Relaxed structures: Pm-3m ScPt(111) on Fm-3m Cu(111)

4 cells of ScPt(111) on 13 of Cu(111), with [01-1] along [3-41]; the film is strained by −2.0% and −2.0% in the plane and +2.0% along its normal. The learned potential PET-MAD placed the film on the substrate, for up to three pairs of terminations. DFT then relaxed up to 6 Å on each side of the interface, with the rest of the substrate held and the rest of the film rigid, and the same atoms of each slab alone.

The interface (78 Cu, 28 Pt and 28 Sc atoms), relaxed in r2SCAN+rVV10:
134
Lattice="-2.5239 8.7432 0 -6.3098 -6.5574 0 0 0 38.4" pbc="T T F"
Cu -6.309 -3.648 7.068
Cu -3.785 -3.648 7.068
Cu -7.571 -1.462 7.068
Cu -5.047 -1.462 7.068
Cu -2.523 -1.462 7.068
Cu -6.309 0.724 7.068
Cu -3.785 0.724 7.068
Cu -1.261 0.724 7.068
Cu -7.571 2.909 7.068
Cu -5.047 2.909 7.068
Cu -2.523 2.909 7.068
Cu -3.785 5.095 7.068
Cu -2.523 7.281 7.068
Cu -6.31 -5.106 9.095
Cu -5.048 -2.92 9.095
Cu -6.31 -0.734 9.095
Cu -3.786 -0.734 9.095
Cu -1.262 -0.734 9.095
Cu -7.572 1.452 9.095
Cu -5.048 1.452 9.095
Cu -2.524 1.452 9.095
Cu -6.31 3.638 9.095
Cu -3.786 3.638 9.095
Cu -1.262 3.638 9.095
Cu -5.048 5.823 9.095
Cu -2.524 5.823 9.095
Cu -5.043 -4.369 11.128
Cu -6.305 -2.184 11.128
Cu -3.781 -2.184 11.128
Cu -7.567 0.002 11.128
Cu -5.043 0.002 11.128
Cu -2.519 0.002 11.128
Cu -8.829 2.188 11.128
Cu -6.305 2.188 11.128
Cu -3.781 2.188 11.128
Cu -1.257 2.188 11.128
Cu -5.043 4.374 11.128
Cu -2.519 4.374 11.128
Cu -3.781 6.559 11.128
Cu -6.314 -3.639 13.178
Cu -3.791 -3.633 13.171
Cu -7.572 -1.456 13.168
Cu -5.051 -1.44 13.168
Cu -2.527 -1.446 13.189
Cu -6.326 0.739 13.169
Cu -3.786 0.741 13.175
Cu -1.269 0.737 13.195
Cu -7.583 2.924 13.187
Cu -5.054 2.923 13.172
Cu -2.531 2.921 13.185
Cu -3.792 5.107 13.172
Cu -2.537 7.299 13.177
Cu -5.054 -2.868 15.191
Cu -6.321 -0.705 15.212
Cu -3.784 -0.683 15.227
Cu -7.604 1.482 15.227
Cu -5.072 1.471 15.196
Cu -1.259 3.65 15.225
Cu -6.302 3.676 15.216
Cu -3.815 3.679 15.227
Cu -5.056 5.826 15.223
Cu -2.517 5.84 15.193
Cu -6.32 -5.079 15.26
Cu -1.273 -0.701 15.262
Cu -2.531 1.486 15.258
Cu -4.992 -4.252 17.193
Cu -3.747 -2.142 17.212
Cu -6.331 2.23 17.212
Cu -3.88 2.206 17.2
Cu -2.522 4.363 17.214
Cu -3.729 6.503 17.197
Cu -6.295 -2.168 17.276
Cu -7.584 0.026 17.273
Cu -5.04 0.035 17.279
Cu -2.52 0.05 17.356
Cu -0.007 0.021 17.355
Cu -1.238 2.207 17.356
Cu -5.041 4.392 18.016
Pt -2.31 -1.672 19.324
Pt -2.838 2.87 19.328
Pt -7.446 3.252 19.32
Pt -6.324 -0.7 19.379
Sc -4.645 -2.778 19.765
Sc -5.337 1.763 19.772
Sc -2.634 5.441 19.772
Sc -1.242 0.75 19.914
Pt -5.039 4.394 20.92
Pt -6.968 -3.211 21.119
Pt -3.796 -0.029 21.121
Pt -8.128 1.118 21.117
Sc -5.008 -5.104 21.943
Sc -1.915 -1.822 21.944
Sc -3.14 2.592 21.947
Sc -6.296 -0.721 21.988
Pt -4.427 -2.598 22.896
Pt -1.242 0.731 22.857
Pt -5.613 1.829 22.89
Pt -2.548 5.156 22.89
Sc -5.034 4.381 23.821
Sc -6.936 -3.273 23.856
Sc -3.762 0.005 23.86
Sc -8.188 1.114 23.856
Pt -5.032 -5.088 24.826
Pt -1.878 -1.81 24.826
Pt -6.294 -0.717 24.826
Pt -3.139 2.562 24.826
Sc -4.401 -2.538 25.792
Sc -1.246 0.74 25.792
Sc -5.663 1.833 25.792
Sc -2.509 5.112 25.792
Pt -6.925 -3.267 26.764
Pt -3.77 0.012 26.764
Pt -8.187 1.104 26.764
Pt -5.032 4.383 26.764
Sc -5.029 -5.089 27.664
Sc -1.874 -1.81 27.664
Sc -6.291 -0.717 27.664
Sc -3.136 2.562 27.664
Pt -4.397 -2.54 28.676
Pt -1.242 0.739 28.676
Pt -5.659 1.832 28.676
Pt -2.504 5.111 28.676
Sc -6.92 -3.268 29.618
Sc -3.765 0.01 29.618
Sc -8.182 1.103 29.618
Sc -5.027 4.382 29.618
Pt -5.029 -5.094 30.479
Pt -1.874 -1.815 30.479
Pt -6.291 -0.722 30.479
Pt -3.136 2.556 30.479
Sc -4.397 -2.54 31.427
Sc -1.242 0.738 31.427
Sc -5.659 1.831 31.427
Sc -2.504 5.11 31.427

The strained slab of Pm-3m ScPt(111) alone (28 Pt and 28 Sc atoms), relaxed in r2SCAN+rVV10:
56
Lattice="-2.5239 8.7432 0 -6.3098 -6.5574 0 0 0 25.6" pbc="T T F"
Pt -5.042 -5.079 6.798
Pt -1.887 -1.8 6.798
Pt -6.303 -0.707 6.798
Pt -3.149 2.572 6.798
Sc -4.412 -2.533 7.258
Sc -1.257 0.746 7.258
Sc -5.674 1.839 7.258
Sc -2.519 5.118 7.258
Pt -6.936 -3.265 8.454
Pt -3.782 0.014 8.454
Pt -8.198 1.107 8.454
Pt -5.044 4.386 8.454
Sc -5.044 -5.087 9.315
Sc -1.889 -1.808 9.315
Sc -6.306 -0.715 9.315
Sc -3.151 2.563 9.315
Pt -4.415 -2.545 10.272
Pt -1.26 0.734 10.273
Pt -5.677 1.827 10.274
Pt -2.522 5.106 10.272
Sc -6.938 -3.267 11.217
Sc -3.783 0.012 11.217
Sc -8.2 1.105 11.217
Sc -5.045 4.384 11.217
Pt -5.045 -5.088 12.199
Pt -1.89 -1.809 12.199
Pt -6.307 -0.716 12.199
Pt -3.152 2.563 12.199
Sc -4.414 -2.538 13.166
Sc -1.259 0.741 13.166
Sc -5.676 1.834 13.166
Sc -2.521 5.113 13.166
Pt -6.937 -3.267 14.138
Pt -3.783 0.012 14.138
Pt -8.199 1.105 14.138
Pt -5.044 4.384 14.138
Sc -5.041 -5.088 15.037
Sc -1.886 -1.809 15.037
Sc -6.303 -0.716 15.037
Sc -3.148 2.562 15.037
Pt -4.409 -2.539 16.05
Pt -1.254 0.74 16.05
Pt -5.671 1.832 16.05
Pt -2.516 5.111 16.05
Sc -6.933 -3.268 16.992
Sc -3.778 0.011 16.992
Sc -8.195 1.104 16.992
Sc -5.04 4.382 16.992
Pt -5.041 -5.093 17.853
Pt -1.886 -1.815 17.853
Pt -6.303 -0.722 17.853
Pt -3.148 2.557 17.853
Sc -4.409 -2.54 18.801
Sc -1.254 0.739 18.801
Sc -5.671 1.832 18.801
Sc -2.516 5.111 18.801

The interface (78 Cu, 28 Pt and 28 Sc atoms), relaxed in r2SCAN+rVV10:
134
Lattice="-2.5239 8.7432 0 -6.3098 -6.5574 0 0 0 38.4" pbc="T T F"
Cu -6.309 -3.648 7.054
Cu -3.785 -3.648 7.054
Cu -7.571 -1.462 7.054
Cu -5.047 -1.462 7.054
Cu -2.523 -1.462 7.054
Cu -6.309 0.724 7.054
Cu -3.785 0.724 7.054
Cu -1.261 0.724 7.054
Cu -7.571 2.909 7.054
Cu -5.047 2.909 7.054
Cu -2.523 2.909 7.054
Cu -3.785 5.095 7.054
Cu -2.523 7.281 7.054
Cu -6.31 -5.106 9.082
Cu -5.048 -2.92 9.082
Cu -6.31 -0.734 9.082
Cu -3.786 -0.734 9.082
Cu -1.262 -0.734 9.082
Cu -7.572 1.452 9.082
Cu -5.048 1.452 9.082
Cu -2.524 1.452 9.082
Cu -6.31 3.638 9.082
Cu -3.786 3.638 9.082
Cu -1.262 3.638 9.082
Cu -5.048 5.823 9.082
Cu -2.524 5.823 9.082
Cu -5.043 -4.369 11.114
Cu -6.305 -2.184 11.114
Cu -3.781 -2.184 11.114
Cu -7.567 0.002 11.114
Cu -5.043 0.002 11.114
Cu -2.519 0.002 11.114
Cu -8.829 2.188 11.114
Cu -6.305 2.188 11.114
Cu -3.781 2.188 11.114
Cu -1.257 2.188 11.114
Cu -5.043 4.374 11.114
Cu -2.519 4.374 11.114
Cu -3.781 6.559 11.114
Cu -3.773 -3.626 13.149
Cu -6.301 -3.644 13.168
Cu -7.571 -1.439 13.152
Cu -5.055 -1.449 13.162
Cu -2.532 -1.446 13.175
Cu -3.776 0.724 13.175
Cu -6.308 0.767 13.153
Cu -1.255 0.761 13.167
Cu -7.582 2.931 13.178
Cu -5.044 2.925 13.167
Cu -2.537 2.931 13.152
Cu -3.786 5.117 13.165
Cu -2.521 7.296 13.154
Cu -1.26 -0.678 15.143
Cu -1.274 3.659 15.139
Cu -5.014 -2.929 15.191
Cu -6.326 -0.62 15.16
Cu -7.625 1.496 15.222
Cu -5.008 1.462 15.2
Cu -2.521 1.532 15.201
Cu -6.316 3.7 15.172
Cu -3.812 3.686 15.234
Cu -5.056 5.867 15.236
Cu -2.519 5.853 15.199
Cu -6.315 -5.071 15.325
Cu -3.86 -0.752 15.259
Cu -6.275 -2.084 16.973
Cu -6.277 2.243 17.045
Cu -2.526 0.045 17.057
Cu -2.45 4.409 17.223
Cu -3.754 6.671 17.164
Cu -7.556 0.041 17.348
Cu -3.775 2.26 17.324
Cu -5.04 4.399 17.316
Cu -5.046 -4.339 17.439
Cu -1.225 2.303 17.39
Cu -3.72 -2.143 17.484
Cu -0.041 0.054 17.477
Cu -5.017 0.075 17.599
Sc -5.816 -2.207 19.353
Sc -2.501 0.875 19.397
Sc -6.883 1.86 19.398
Sc -3.568 5.364 19.389
Pt -6.242 4.665 19.678
Pt -4.999 0.192 20.509
Pt -1.88 3.448 20.454
Pt -3.095 7.852 20.463
Sc -6.154 -4.869 21.127
Sc -3.153 -1.755 21.155
Sc -4.459 2.826 21.176
Sc -7.531 -0.541 21.366
Pt -2.488 0.912 22.165
Pt -5.645 -2.368 22.268
Pt -6.902 2.003 22.279
Pt -3.749 5.281 22.269
Sc -6.281 4.557 23.13
Sc -4.976 0.19 23.213
Sc -1.864 3.419 23.174
Sc -3.144 7.863 23.175
Pt -6.255 -4.902 24.004
Pt -3.107 -1.644 24.021
Pt -4.394 2.768 24.022
Pt -7.541 -0.538 24.163
Sc -5.651 -2.388 25.114
Sc -2.496 0.891 25.114
Sc -6.912 1.984 25.114
Sc -3.758 5.263 25.114
Pt -5.02 0.162 26.08
Pt -1.865 3.441 26.08
Pt -6.282 4.534 26.08
Pt -3.127 7.813 26.08
Sc -6.28 -4.941 27.014
Sc -3.125 -1.662 27.014
Sc -7.542 -0.569 27.014
Sc -4.387 2.709 27.014
Pt -5.65 -2.392 28.033
Pt -2.495 0.887 28.033
Pt -6.912 1.979 28.033
Pt -3.757 5.258 28.033
Sc -5.016 0.155 28.939
Sc -1.861 3.434 28.939
Sc -6.278 4.527 28.939
Sc -3.123 7.806 28.939
Pt -6.278 -4.948 29.756
Pt -3.123 -1.669 29.756
Pt -7.54 -0.576 29.756
Pt -4.385 2.703 29.756
Sc -5.644 -2.397 31.014
Sc -2.489 0.882 31.014
Sc -6.906 1.975 31.014
Sc -3.751 5.253 31.014
Pt -5.011 0.152 31.468
Pt -1.856 3.431 31.468
Pt -6.273 4.524 31.468
Pt -3.118 7.803 31.468

The strained slab of Pm-3m ScPt(111) alone (28 Pt and 28 Sc atoms), relaxed in r2SCAN+rVV10:
56
Lattice="-2.5239 8.7432 0 -6.3098 -6.5574 0 0 0 25.6" pbc="T T F"
Sc -5.623 -2.292 6.739
Sc -2.468 0.986 6.739
Sc -6.885 2.079 6.738
Sc -3.73 5.358 6.738
Pt -4.993 0.252 7.718
Pt -1.839 3.531 7.717
Pt -6.255 4.624 7.717
Pt -3.1 7.903 7.718
Sc -6.258 -4.857 8.57
Sc -3.103 -1.578 8.57
Sc -7.52 -0.485 8.57
Sc -4.365 2.793 8.57
Pt -5.628 -2.311 9.486
Pt -2.473 0.967 9.486
Pt -6.889 2.06 9.485
Pt -3.735 5.339 9.485
Sc -5 0.229 10.522
Sc -1.845 3.507 10.522
Sc -6.262 4.6 10.522
Sc -3.107 7.879 10.522
Pt -6.262 -4.868 11.416
Pt -3.106 -1.589 11.416
Pt -7.524 -0.497 11.417
Pt -4.369 2.782 11.417
Sc -5.636 -2.336 12.446
Sc -2.481 0.942 12.446
Sc -6.898 2.035 12.446
Sc -3.743 5.314 12.446
Pt -5.005 0.214 13.413
Pt -1.85 3.493 13.413
Pt -6.267 4.585 13.413
Pt -3.112 7.864 13.413
Sc -6.265 -4.889 14.346
Sc -3.11 -1.611 14.346
Sc -7.527 -0.518 14.346
Sc -4.372 2.761 14.346
Pt -5.635 -2.341 15.365
Pt -2.48 0.938 15.365
Pt -6.897 2.031 15.365
Pt -3.742 5.31 15.365
Sc -5.001 0.207 16.271
Sc -1.846 3.486 16.271
Sc -6.263 4.579 16.271
Sc -3.108 7.857 16.271
Pt -6.263 -4.896 17.089
Pt -3.108 -1.618 17.089
Pt -7.525 -0.525 17.089
Pt -4.37 2.754 17.089
Sc -5.629 -2.345 18.346
Sc -2.474 0.933 18.346
Sc -6.891 2.026 18.346
Sc -3.736 5.305 18.346
Pt -4.996 0.204 18.8
Pt -1.841 3.482 18.8
Pt -6.258 4.575 18.8
Pt -3.103 7.854 18.8
